Relaxed structures: R-3m NaLuS2(0001) on P-6m2 InSe(0001)

2 cells of NaLuS2(0001) on 2 of InSe(0001), with [11-20] along [11-20]; the film is strained by +4.2% and +4.2% in the plane and −2.9% along its normal. The learned potential PET-MAD placed the film on the substrate, for up to three pairs of terminations. DFT then relaxed up to 6 Å on each side of the interface, with the rest of the substrate held and the rest of the film rigid, and the same atoms of each slab alone.

The interface (16 In, 6 Lu, 6 Na, 12 S and 16 Se atoms), relaxed in r2SCAN+rVV10:
56
Lattice="4.026 0 0 0 6.9732 0 0 0 64.8" pbc="T T F"
Se 0.005 0.007 6.834
Se 2.018 3.493 6.834
In 0.005 2.331 8.106
In 2.018 5.817 8.106
In 0 2.324 10.895
In 2.013 5.811 10.895
Se 0 0 12.163
Se 2.013 3.487 12.163
Se 2.013 1.162 15.284
Se 0 4.649 15.284
In 0 0 16.553
In 2.013 3.487 16.553
In 0 0 19.34
In 2.013 3.487 19.34
Se 2.013 1.162 20.608
Se 0 4.649 20.608
Se 0 0 23.73
Se 2.013 3.487 23.73
In 0 2.324 24.998
In 2.013 5.811 24.998
In 0 2.324 27.786
In 2.013 5.811 27.786
Se 0 0 29.053
Se 2.013 3.487 29.053
Se 2.013 1.162 32.175
Se 0 4.649 32.175
In 0 0.005 33.446
In 2.013 3.485 33.439
In 4.022 0.039 36.233
In 2.007 3.462 36.235
Se 2.009 1.165 37.542
Se 4.02 4.66 37.482
Na 1.988 5.769 39.718
S 1.986 3.483 41.087
S 4 6.952 41.051
Lu 1.986 1.185 42.455
Lu 3.999 4.606 42.506
S 3.999 2.294 43.898
S 1.986 5.821 43.892
Na 1.986 3.477 45.665
Na 3.999 6.964 45.665
S 1.985 1.154 47.426
S 3.998 4.641 47.426
Lu 4 2.315 48.84
Lu 1.987 5.802 48.84
S 1.986 3.478 50.252
S 3.999 6.965 50.252
Na 1.986 1.153 52.013
Na 3.999 4.639 52.013
S 3.999 2.338 53.767
S 1.986 5.779 53.767
Lu 3.998 0.021 55.154
Lu 1.986 3.45 55.215
S 1.988 1.136 56.584
S 3.999 4.662 56.647
Na 1.987 5.833 57.952

The strained slab of R-3m NaLuS2(0001) alone (6 Lu, 6 Na and 12 S atoms), relaxed in r2SCAN+rVV10:
24
Lattice="4.026 0 0 0 6.9732 0 0 0 32" pbc="T T F"
Na 1.981 5.782 6.879
S 3.993 6.956 8.198
S 1.98 3.507 8.261
Lu 1.98 1.2 9.612
Lu 3.994 4.621 9.675
S 3.993 2.302 11.056
S 1.98 5.842 11.057
Na 3.991 0.004 12.824
Na 1.978 3.49 12.824
S 1.977 1.167 14.585
S 3.99 4.654 14.585
Lu 3.992 2.328 15.999
Lu 1.979 5.815 15.999
S 3.991 0.005 17.411
S 1.978 3.491 17.411
Na 1.978 1.166 19.172
Na 3.991 4.652 19.172
S 3.992 2.352 20.926
S 1.979 5.792 20.926
Lu 3.991 0.034 22.314
Lu 1.978 3.463 22.374
S 1.981 1.15 23.743
S 3.992 4.675 23.805
Na 1.98 5.846 25.111
